Relaxed structures from a DFT study of an O vacancy in a stack of monoclinic HfO2(010) between Mo(110) electrodes with 5.6 more O per nm²

They can include metastable forms and reference structures, such as a clean host or a free molecule. Learned potentials proposed many of the starting structures, and made any amorphous part.

A periodic cell (Hf56Mo75O123, net moment 1 μB), relaxed in r2SCAN:
254
Lattice="10.59 0 0 -1.6816 10.0883 0 -0.1836 -0.7258 30.254" pbc="T T T"
Mo 4.967 2.483 0.047
Mo 7.855 5.641 0.008
Mo 7.552 0.49 0.105
Mo 7.623 3.085 0.087
Mo -0.222 3.835 0.12
Mo -0.07 6.457 0.07
Mo 8.105 8.352 0.073
Mo 0.181 9.116 0.113
Mo 6.165 1.387 2.144
Mo 3.742 3.438 2.137
Mo 3.983 6.124 2.121
Mo 4.215 8.789 2.115
Mo 0.762 0.046 2.164
Mo 3.467 0.722 2.163
Mo 8.947 2.094 2.238
Mo 1.013 2.715 2.17
Mo 6.436 4.108 2.239
Mo 9.124 4.777 2.243
Mo 1.285 5.448 2.216
Mo 6.653 6.783 2.21
Mo -1.19 7.421 2.223
Mo 1.516 8.103 2.205
Mo 6.976 9.494 2.152
Mo 7.404 0.411 4.382
Mo 10.105 1.073 4.394
Mo 2.244 1.752 4.38
Mo 4.937 2.42 4.37
Mo 7.654 3.101 4.384
Mo -0.206 3.773 4.43
Mo 2.508 4.46 4.381
Mo 5.185 5.11 4.4
Mo 7.918 5.782 4.43
Mo 0.043 6.451 4.435
Mo 2.764 7.141 4.4
Mo 5.468 7.8 4.388
Mo 8.187 8.477 4.426
Mo 0.296 9.137 4.417
Mo 3.017 9.813 4.366
Mo 6.194 1.389 6.517
Mo 1.059 2.774 6.542
Mo 0.764 0.038 6.647
Mo 3.49 0.75 6.592
Mo 8.911 2.066 6.603
Mo 3.725 3.447 6.638
Mo 6.4 4.096 6.559
Mo 9.168 4.775 6.622
Mo 6.673 6.787 6.62
Mo 1.516 8.146 6.628
Mo 4.242 8.819 6.608
Mo 6.953 9.455 6.621
Mo 1.269 5.473 6.673
Mo 3.962 6.137 6.66
Mo -1.205 7.429 6.686
Mo 3.049 9.854 8.647
Mo 10.198 1.294 8.669
Mo 5.025 2.385 8.723
Mo 7.586 2.953 8.675
Mo 7.862 5.638 8.729
Mo 0.232 9.19 8.741
Mo 7.384 0.388 8.836
Mo 2.243 1.74 8.777
Mo 2.423 4.3 8.83
Mo 5.275 5.114 8.822
Mo 5.444 7.8 8.843
Mo -0.187 3.897 8.86
Mo 0.073 6.541 8.924
Mo 2.704 7.25 8.885
Mo 7.999 8.442 8.916
O 9.302 0.102 9.983
O 3.559 5.449 10.072
O 9.433 5.406 10.201
O -0.978 8.129 10.316
O 2.164 0.226 10.648
O -0.238 2.523 10.552
O 2.403 2.888 10.562
O 6.551 5.298 10.608
O 4.077 7.907 10.566
O 6.802 7.88 10.599
O 5.011 2.788 10.715
O 7.775 2.955 10.677
O 1.37 7.132 10.668
O 7.003 0.377 10.973
Hf 8.801 1.419 11.527
Hf 3.661 1.459 11.483
Hf 8.102 6.473 11.492
Hf 2.934 6.461 11.734
Hf 6.359 3.684 11.941
Hf 0.307 8.667 11.914
Hf 0.979 3.429 11.957
Hf 5.487 8.745 11.983
O 2.617 4.693 12.638
O 2.094 9.732 12.556
O 8.9 -0.299 12.691
O 8.003 4.83 12.735
O -1.158 7.351 12.922
O -0.41 2.242 13.064
O 2.259 2.198 13.066
O 4.898 2.276 13.146
O 7.548 2.331 13.136
O 6.778 7.309 13.134
O 4.129 7.4 13.118
O 1.508 7.35 13.194
O 0.073 4.739 13.328
O 5.309 4.815 13.357
O -0.655 9.76 13.417
O 6.375 -0.311 13.665
Hf 3.663 3.708 14.116
Hf 8.981 3.693 14.094
Hf 8.171 8.709 14.08
Hf 2.889 8.769 14.192
Hf 6.228 1.493 14.527
Hf 0.163 6.438 14.525
Hf 0.974 1.369 14.569
Hf 5.482 6.466 14.568
O 3.712 5.428 15.23
O 9.825 0.34 15.255
O 4.612 0.373 15.343
O 9.043 5.375 15.256
O 7.688 2.653 15.637
O 2.403 2.796 15.586
O -1.038 7.819 15.643
O 6.895 7.861 15.636
O -0.231 2.81 15.686
O 5.035 2.862 15.719
O 4.258 7.849 15.73
O 1.608 7.875 15.66
O 1.087 5.404 16.014
O 6.395 5.377 16.025
O 1.911 0.356 16.056
Hf 2.809 6.466 16.725
Hf 8.123 6.451 16.701
Hf 3.623 1.445 16.756
Hf 8.996 1.442 16.758
Hf 1.058 3.69 17.145
Hf 0.222 8.704 17.149
Hf 6.347 3.671 17.177
Hf 5.528 8.639 17.204
O 8.881 -0.313 17.797
O 2.8 4.724 17.815
O 8.097 4.712 17.81
O 3.599 -0.297 17.865
O -0.361 2.294 18.202
O 4.92 2.289 18.22
O -1.214 7.34 18.179
O 4.088 7.324 18.227
O 2.266 2.301 18.276
O 7.579 2.272 18.271
O 1.439 7.327 18.282
O 6.732 7.315 18.279
O 0.964 -0.307 18.627
O 6.265 -0.296 18.582
O 0.151 4.736 18.637
O 5.447 4.731 18.655
Hf 3.703 3.688 19.327
Hf 9.003 3.691 19.32
Hf 2.856 8.727 19.315
Hf 8.162 8.728 19.308
Hf 1.002 1.41 19.755
Hf 6.297 1.415 19.753
Hf 0.16 6.461 19.758
Hf 5.443 6.458 19.777
O 4.574 0.357 20.431
O 9.848 0.372 20.401
O 3.707 5.419 20.419
O 8.998 5.429 20.394
O 2.434 2.8 20.794
O 7.721 2.813 20.774
O 1.583 7.861 20.788
O 6.874 7.863 20.777
O -0.217 2.811 20.854
O 5.077 2.807 20.861
O -1.067 7.864 20.854
O 4.229 7.854 20.887
O 1.916 0.363 21.238
O 7.216 0.359 21.222
O 1.067 5.411 21.236
O 6.357 5.418 21.242
Hf 3.65 1.413 21.914
Hf 8.944 1.432 21.906
Hf 2.796 6.479 21.931
Hf 8.091 6.484 21.905
Hf 1.07 3.66 22.342
Hf 6.356 3.68 22.334
Hf 0.227 8.718 22.348
Hf 5.506 8.727 22.357
O 3.636 -0.307 23.043
O 8.936 -0.3 23.016
O 2.804 4.729 22.998
O 8.101 4.736 22.965
O -0.35 2.277 23.369
O 4.927 2.286 23.369
O 7.579 2.288 23.412
O 1.434 7.329 23.426
O 4.072 7.348 23.425
O 6.725 7.334 23.43
O -1.209 7.353 23.374
O 2.29 2.282 23.472
O 1.029 -0.306 23.849
O 6.261 -0.297 23.812
O 0.164 4.731 23.803
O 5.448 4.728 23.823
Hf 3.703 3.679 24.489
Hf 9.009 3.697 24.461
Hf 2.877 8.763 24.544
Hf 8.191 8.754 24.481
Hf 6.276 1.448 24.918
Hf 0.171 6.44 24.917
Hf 5.462 6.45 24.943
Hf 1.04 1.399 25
O 3.737 5.367 25.629
O 9.015 5.429 25.568
O 9.959 0.321 25.687
O 4.616 0.363 25.73
O 7.684 2.873 25.882
O 1.601 7.803 25.915
O 6.935 7.869 25.907
O -0.262 2.813 25.983
O 5.081 2.826 26.007
O 2.384 2.878 25.986
O -1.015 7.86 26.075
O 4.258 7.78 26.173
O 7.304 0.332 26.253
O 1.038 5.406 26.43
O 6.406 5.473 26.412
O 2.092 0.364 26.471
Hf 8.88 1.518 27.038
Hf 2.789 6.366 27.13
Hf 8.168 6.509 27.131
Hf 3.683 1.672 27.159
Hf 0.305 8.653 27.444
Hf 5.688 8.759 27.381
Hf 6.419 3.745 27.523
Hf 0.867 3.62 27.596
O 8.084 4.833 28.224
O 7.385 2.181 28.312
O 8.706 -0.092 28.381
O 1.981 7.803 28.435
O -0.467 2.239 28.489
O 2.164 2.347 28.511
O 4.718 3.062 28.497
O 2.138 4.947 28.539
O 6.806 7.383 28.481
O -0.878 7.204 28.625
O 3.945 0.476 28.83
O 4.214 6.068 28.823
O 1.091 -0.269 28.925
O 4.492 8.795 29.027
Mo 9.915 0.38 30.075
Mo 2.104 1.012 30.213
Mo 2.18 3.664 30.24
Mo 5.01 4.458 30.167
Mo 2.48 6.346 30.172
Mo 5.384 7.07 30.178
Mo 2.656 8.995 30.186

A periodic cell (Hf56Mo75O123), relaxed in r2SCAN:
254
Lattice="10.59 0 0 -1.6816 10.0883 0 -0.1836 -0.7258 30.254" pbc="T T T"
Mo 7.856 5.642 0.01
Mo 7.556 0.494 0.106
Mo 4.971 2.486 0.05
Mo 7.628 3.087 0.09
Mo -0.214 3.834 0.125
Mo -0.069 6.458 0.073
Mo 8.111 8.349 0.065
Mo 0.189 9.113 0.115
Mo 6.171 1.387 2.15
Mo 3.745 3.438 2.139
Mo 3.987 6.123 2.126
Mo 4.219 8.789 2.118
Mo 0.766 0.044 2.162
Mo 3.474 0.722 2.17
Mo 8.953 2.093 2.242
Mo 1.018 2.716 2.176
Mo 6.442 4.107 2.244
Mo 9.128 4.777 2.246
Mo 1.289 5.448 2.222
Mo 6.657 6.785 2.214
Mo -1.185 7.421 2.225
Mo 1.521 8.102 2.209
Mo 6.981 9.495 2.153
Mo 7.41 0.41 4.387
Mo 10.109 1.071 4.4
Mo 2.248 1.752 4.384
Mo 4.943 2.42 4.373
Mo 7.66 3.101 4.39
Mo -0.203 3.769 4.434
Mo 2.511 4.46 4.388
Mo 5.189 5.108 4.406
Mo 7.923 5.781 4.436
Mo 0.045 6.448 4.44
Mo 2.77 7.142 4.405
Mo 5.474 7.798 4.392
Mo 8.191 8.476 4.431
Mo 0.301 9.136 4.42
Mo 3.023 9.812 4.369
Mo 6.203 1.388 6.521
Mo 1.063 2.771 6.548
Mo 3.498 0.751 6.591
Mo 8.916 2.067 6.612
Mo 3.728 3.443 6.646
Mo 6.404 4.093 6.568
Mo 9.169 4.777 6.631
Mo 6.675 6.78 6.626
Mo 1.524 8.139 6.63
Mo 4.247 8.818 6.614
Mo 6.957 9.45 6.628
Mo 0.772 0.039 6.653
Mo 1.273 5.465 6.669
Mo 3.967 6.134 6.665
Mo -1.198 7.43 6.69
Mo 3.059 9.845 8.646
Mo 10.204 1.296 8.679
Mo 5.029 2.373 8.724
Mo 7.584 2.948 8.699
Mo 7.863 5.631 8.743
Mo 0.258 9.197 8.741
Mo 7.402 0.393 8.842
Mo 2.249 1.734 8.793
Mo 2.417 4.309 8.829
Mo 5.279 5.106 8.845
Mo -0.199 3.906 8.867
Mo 2.702 7.239 8.893
Mo 5.456 7.782 8.855
Mo 8.006 8.437 8.913
Mo 0.078 6.549 8.953
O 9.318 0.093 9.986
O 3.555 5.452 10.071
O 9.425 5.417 10.217
O -0.919 8.136 10.233
O -0.245 2.53 10.545
O 4.075 7.907 10.548
O 2.148 0.251 10.638
O 2.398 2.903 10.551
O 6.528 5.265 10.614
O 6.808 7.859 10.589
O 5.007 2.784 10.7
O 7.757 2.943 10.695
O 1.375 7.11 10.661
O 7.01 0.365 10.951
Hf 8.8 1.416 11.543
Hf 3.659 1.479 11.521
Hf 8.052 6.421 11.538
Hf 2.931 6.444 11.753
Hf 0.305 8.678 11.908
Hf 0.972 3.43 11.971
Hf 6.333 3.621 12.004
Hf 5.48 8.739 11.987
O 2.092 9.717 12.51
O 2.612 4.682 12.643
O 7.212 9.777 12.681
O 7.966 4.799 12.756
O -1.172 7.357 12.883
O -0.407 2.24 13.056
O 2.257 2.192 13.059
O 4.897 2.286 13.133
O 6.766 7.301 13.124
O 4.124 7.39 13.105
O 7.553 2.287 13.165
O 1.498 7.353 13.181
O 0.064 4.748 13.312
O 5.294 4.828 13.344
O -0.645 9.758 13.405
O 6.349 -0.321 13.623
Hf 3.685 3.689 14.128
Hf 8.983 3.681 14.122
Hf 8.171 8.706 14.079
Hf 2.879 8.769 14.182
Hf 0.16 6.435 14.534
Hf 0.98 1.366 14.581
Hf 6.305 1.411 14.645
Hf 5.472 6.469 14.585
O 9.845 0.341 15.232
O 3.72 5.422 15.241
O 9.038 5.394 15.244
O 4.558 0.386 15.282
O 2.41 2.792 15.585
O 7.711 2.756 15.634
O -1.041 7.83 15.633
O 6.893 7.861 15.616
O -0.224 2.813 15.667
O 5.053 2.842 15.722
O 1.599 7.869 15.652
O 4.244 7.861 15.709
O 1.083 5.4 16.007
O 6.389 5.383 16.027
O 1.905 0.358 16.068
Hf 8.94 1.41 16.717
Hf 2.809 6.471 16.728
Hf 8.106 6.465 16.706
Hf 3.633 1.444 16.756
Hf 1.046 3.68 17.144
Hf 0.221 8.706 17.149
Hf 5.521 8.747 17.148
Hf 6.351 3.672 17.179
O 3.621 -0.306 17.842
O 8.914 -0.309 17.796
O 2.788 4.725 17.813
O 8.09 4.734 17.818
O -0.37 2.298 18.204
O 4.915 2.297 18.229
O -1.214 7.345 18.175
O 4.072 7.337 18.218
O 2.266 2.298 18.271
O 7.573 2.297 18.292
O 1.433 7.329 18.283
O 6.73 7.345 18.267
O 0.983 -0.314 18.646
O 6.279 -0.304 18.634
O 0.146 4.742 18.632
O 5.437 4.743 18.651
Hf 3.697 3.7 19.322
Hf 8.998 3.685 19.306
Hf 2.857 8.728 19.313
Hf 8.153 8.729 19.299
Hf 0.986 1.416 19.741
Hf 5.439 6.485 19.743
Hf 6.291 1.425 19.755
Hf 0.152 6.463 19.752
O 4.555 0.368 20.428
O 9.833 0.378 20.397
O 3.699 5.432 20.413
O 8.996 5.431 20.397
O 2.423 2.809 20.793
O 7.715 2.822 20.786
O 1.576 7.866 20.793
O 6.866 7.875 20.78
O -0.227 2.816 20.864
O 5.066 2.818 20.868
O -1.072 7.865 20.858
O 4.222 7.861 20.892
O 7.201 0.375 21.245
O 1.062 5.416 21.24
O 6.347 5.432 21.234
O 1.898 0.378 21.252
Hf 3.641 1.42 21.905
Hf 8.938 1.437 21.9
Hf 2.793 6.482 21.921
Hf 8.084 6.486 21.891
Hf 1.064 3.663 22.335
Hf 6.35 3.694 22.321
Hf 0.22 8.724 22.339
Hf 5.501 8.731 22.351
O 3.631 -0.3 23.043
O 8.933 -0.294 23.019
O 2.8 4.734 22.999
O 8.092 4.746 22.969
O -0.356 2.278 23.379
O 4.919 2.291 23.374
O 7.572 2.299 23.42
O 1.428 7.337 23.432
O 6.718 7.341 23.436
O -1.217 7.356 23.379
O 4.064 7.351 23.431
O 2.282 2.29 23.48
O 6.257 -0.298 23.824
O 0.157 4.733 23.807
O 5.441 4.733 23.828
O 1.025 -0.307 23.859
Hf 3.697 3.684 24.482
Hf 8.999 3.701 24.453
Hf 2.867 8.769 24.534
Hf 8.182 8.757 24.473
Hf 6.269 1.454 24.91
Hf 0.163 6.443 24.908
Hf 5.453 6.456 24.937
Hf 1.029 1.403 24.992
O 3.729 5.368 25.635
O 9.006 5.432 25.571
O 9.95 0.323 25.692
O 4.606 0.368 25.735
O 7.679 2.878 25.89
O 1.597 7.807 25.921
O 6.93 7.874 25.913
O -0.269 2.818 25.987
O 5.076 2.83 26.013
O 2.377 2.881 25.996
O -1.022 7.858 26.086
O 4.252 7.781 26.185
O 7.294 0.343 26.265
O 1.029 5.413 26.435
O 6.398 5.48 26.418
O 2.085 0.367 26.478
Hf 8.877 1.522 27.038
Hf 2.783 6.371 27.126
Hf 8.158 6.508 27.124
Hf 3.68 1.673 27.154
Hf 0.299 8.656 27.433
Hf 5.683 8.764 27.377
Hf 6.416 3.745 27.516
Hf 0.872 3.619 27.584
O 8.078 4.838 28.23
O 7.388 2.19 28.323
O 8.703 -0.088 28.39
O 1.97 7.805 28.449
O -0.464 2.241 28.492
O 2.164 2.349 28.519
O 4.721 3.063 28.506
O 2.139 4.948 28.54
O 6.801 7.388 28.489
O -0.886 7.208 28.648
O 3.939 0.483 28.841
O 4.212 6.069 28.832
O 1.099 -0.271 28.931
O 4.494 8.795 29.034
Mo 9.919 0.381 30.077
Mo 2.118 1.009 30.209
Mo 2.178 3.667 30.238
Mo 5.011 4.464 30.172
Mo 2.48 6.347 30.171
Mo 5.387 7.072 30.179
Mo 2.661 9 30.191

A periodic cell (Hf56Mo75O123), relaxed in HSE06:
254
Lattice="10.59 0 0 -1.6816 10.0883 0 -0.1836 -0.7258 30.254" pbc="T T T"
Mo 7.857 5.654 0.033
Mo 7.587 0.499 0.118
Mo 4.968 2.495 0.079
Mo 7.633 3.088 0.108
Mo -0.063 6.478 0.1
Mo 8.104 8.329 0.083
Mo 0.179 9.129 0.144
Mo -0.183 3.835 0.15
Mo 3.752 3.44 2.143
Mo 3.999 6.12 2.133
Mo 4.22 8.791 2.122
Mo 0.775 0.046 2.166
Mo 3.479 0.721 2.179
Mo 6.174 1.388 2.153
Mo 8.96 2.091 2.249
Mo 1.017 2.714 2.193
Mo 9.137 4.776 2.245
Mo 1.298 5.453 2.234
Mo 6.659 6.782 2.231
Mo -1.175 7.415 2.229
Mo 1.525 8.099 2.219
Mo 6.99 9.495 2.151
Mo 6.457 4.102 2.254
Mo 7.413 0.41 4.39
Mo 10.104 1.072 4.397
Mo 2.252 1.754 4.388
Mo 4.951 2.42 4.37
Mo 7.665 3.106 4.38
Mo -0.198 3.764 4.432
Mo 2.515 4.466 4.385
Mo 5.192 5.103 4.404
Mo 7.932 5.778 4.431
Mo 0.048 6.445 4.433
Mo 2.78 7.149 4.403
Mo 5.483 7.795 4.387
Mo 8.201 8.477 4.432
Mo 0.304 9.133 4.419
Mo 3.029 9.811 4.359
Mo 6.211 1.387 6.502
Mo 1.071 2.764 6.534
Mo 3.511 0.75 6.583
Mo 8.921 2.069 6.604
Mo 3.739 3.439 6.638
Mo 6.412 4.093 6.558
Mo 9.178 4.779 6.622
Mo 1.287 5.457 6.646
Mo 6.678 6.779 6.606
Mo 1.53 8.139 6.616
Mo 4.248 8.824 6.612
Mo 6.962 9.447 6.619
Mo 0.777 0.039 6.652
Mo 3.979 6.129 6.654
Mo -1.191 7.429 6.671
Mo 3.072 9.845 8.614
Mo 10.184 1.305 8.655
Mo 5.044 2.373 8.702
Mo 7.584 2.943 8.684
Mo 7.871 5.63 8.717
Mo 0.27 9.201 8.701
Mo 7.423 0.408 8.814
Mo 2.257 1.742 8.765
Mo -0.201 3.907 8.831
Mo 2.436 4.305 8.793
Mo 5.286 5.106 8.822
Mo 5.475 7.768 8.834
Mo 0.086 6.562 8.927
Mo 2.704 7.234 8.868
Mo 8 8.432 8.886
O 9.31 0.082 9.942
O 3.558 5.463 10.027
O 9.428 5.43 10.167
O -0.894 8.141 10.163
O -0.252 2.529 10.511
O 2.39 2.908 10.521
O 4.075 7.911 10.498
O 2.158 0.251 10.599
O 6.536 5.263 10.573
O 1.38 7.105 10.623
O 6.807 7.856 10.559
O 5 2.783 10.671
O 7.748 2.945 10.675
O 7.022 0.364 10.915
Hf 8.794 1.416 11.507
Hf 3.646 1.485 11.488
Hf 8.043 6.411 11.512
Hf 2.93 6.444 11.718
Hf 0.966 3.435 11.937
Hf 0.307 8.683 11.872
Hf 6.328 3.617 11.978
Hf 5.482 8.745 11.953
O 2.075 9.723 12.49
O 2.607 4.688 12.616
O 7.957 4.796 12.732
O 7.204 9.78 12.657
O -1.179 7.368 12.844
O -0.408 2.249 13.029
O 2.25 2.204 13.033
O 4.891 2.295 13.108
O 7.549 2.292 13.145
O 6.763 7.307 13.099
O 4.122 7.393 13.07
O 1.493 7.36 13.15
O 0.055 4.749 13.289
O 5.287 4.828 13.322
O -0.653 9.759 13.375
O 6.332 -0.319 13.587
Hf 3.683 3.692 14.108
Hf 8.981 3.681 14.102
Hf 8.169 8.71 14.054
Hf 2.878 8.77 14.156
Hf 0.159 6.431 14.514
Hf 0.979 1.364 14.559
Hf 6.305 1.404 14.628
Hf 5.469 6.468 14.563
O 9.853 0.339 15.217
O 3.723 5.421 15.226
O 9.042 5.394 15.227
O 4.562 0.381 15.269
O 2.411 2.784 15.569
O 7.713 2.751 15.619
O -1.041 7.823 15.615
O 1.599 7.859 15.633
O 6.893 7.854 15.598
O -0.223 2.805 15.651
O 5.055 2.831 15.707
O 4.244 7.854 15.691
O 1.911 0.357 16.048
O 1.087 5.398 15.989
O 6.392 5.383 16.011
Hf 3.632 1.439 16.742
Hf 8.938 1.407 16.705
Hf 2.806 6.468 16.715
Hf 8.102 6.462 16.693
Hf 1.046 3.68 17.133
Hf 0.22 8.708 17.136
Hf 5.519 8.754 17.133
Hf 6.351 3.674 17.167
O 3.613 -0.307 17.837
O 8.907 -0.308 17.792
O 2.779 4.725 17.808
O 8.081 4.736 17.813
O -0.374 2.302 18.196
O 4.912 2.302 18.222
O 4.067 7.343 18.209
O -1.218 7.35 18.166
O 2.263 2.303 18.264
O 7.57 2.305 18.285
O 1.428 7.335 18.275
O 6.726 7.354 18.259
O 0.974 -0.315 18.636
O 6.272 -0.307 18.628
O 0.137 4.74 18.623
O 5.428 4.743 18.64
Hf 3.696 3.7 19.317
Hf 8.998 3.687 19.302
Hf 2.856 8.728 19.309
Hf 8.152 8.729 19.295
Hf 0.985 1.411 19.739
Hf 5.437 6.481 19.738
Hf 6.289 1.42 19.75
Hf 0.15 6.458 19.75
O 4.561 0.365 20.431
O 9.841 0.374 20.403
O 3.707 5.428 20.416
O 9.004 5.426 20.402
O 2.424 2.799 20.794
O 7.718 2.812 20.786
O 1.578 7.856 20.795
O 6.869 7.865 20.781
O -0.225 2.805 20.867
O 5.068 2.808 20.869
O -1.07 7.854 20.863
O 4.224 7.851 20.894
O 7.207 0.373 21.245
O 1.068 5.412 21.24
O 6.357 5.428 21.23
O 1.906 0.372 21.25
Hf 3.639 1.415 21.909
Hf 8.937 1.433 21.907
Hf 2.791 6.476 21.926
Hf 8.083 6.481 21.898
Hf 1.063 3.663 22.342
Hf 6.352 3.693 22.326
Hf 0.221 8.723 22.347
Hf 5.501 8.732 22.355
O 8.926 -0.296 23.031
O 2.791 4.731 23.01
O 8.085 4.745 22.985
O 3.625 -0.302 23.055
O -0.36 2.285 23.393
O 4.918 2.293 23.383
O 7.569 2.303 23.429
O 1.426 7.341 23.446
O 6.715 7.345 23.446
O -1.219 7.361 23.395
O 4.061 7.356 23.441
O 2.278 2.292 23.488
O 6.251 -0.301 23.835
O 0.152 4.732 23.82
O 5.432 4.732 23.831
O 1.019 -0.308 23.87
Hf 3.697 3.68 24.492
Hf 8.999 3.7 24.471
Hf 2.865 8.769 24.548
Hf 8.181 8.76 24.488
Hf 6.268 1.448 24.927
Hf 0.162 6.437 24.929
Hf 5.451 6.45 24.947
Hf 1.03 1.396 25.013
O 3.736 5.361 25.649
O 9.015 5.427 25.596
O 9.956 0.321 25.71
O 4.613 0.364 25.757
O 7.681 2.866 25.907
O 1.602 7.795 25.944
O 6.929 7.871 25.932
O -0.268 2.808 26.022
O 5.075 2.821 26.033
O 2.384 2.861 26.009
O -1.018 7.846 26.122
O 4.257 7.767 26.204
O 7.294 0.342 26.289
O 6.406 5.476 26.427
O 2.094 0.354 26.502
O 1.033 5.408 26.462
Hf 8.875 1.515 27.067
Hf 2.788 6.357 27.146
Hf 8.146 6.505 27.144
Hf 3.676 1.673 27.178
Hf 5.678 8.761 27.402
Hf 6.412 3.745 27.542
Hf 0.31 8.644 27.468
Hf 0.861 3.622 27.625
O 7.407 2.213 28.35
O 8.054 4.849 28.263
O 8.687 -0.09 28.418
O -0.454 2.2 28.539
O 2.163 2.353 28.542
O 4.726 3.052 28.535
O 6.798 7.393 28.51
O 2.002 7.79 28.474
O 2.16 4.935 28.561
O -0.883 7.22 28.703
O 3.914 0.49 28.898
O 4.219 6.055 28.881
O 1.12 -0.272 28.962
O 4.508 8.789 29.078
Mo 9.925 0.401 30.08
Mo 2.146 1.014 30.215
Mo 2.162 3.663 30.248
Mo 5.015 4.48 30.197
Mo 2.475 6.354 30.175
Mo 5.403 7.072 30.199
Mo 2.663 8.997 30.214
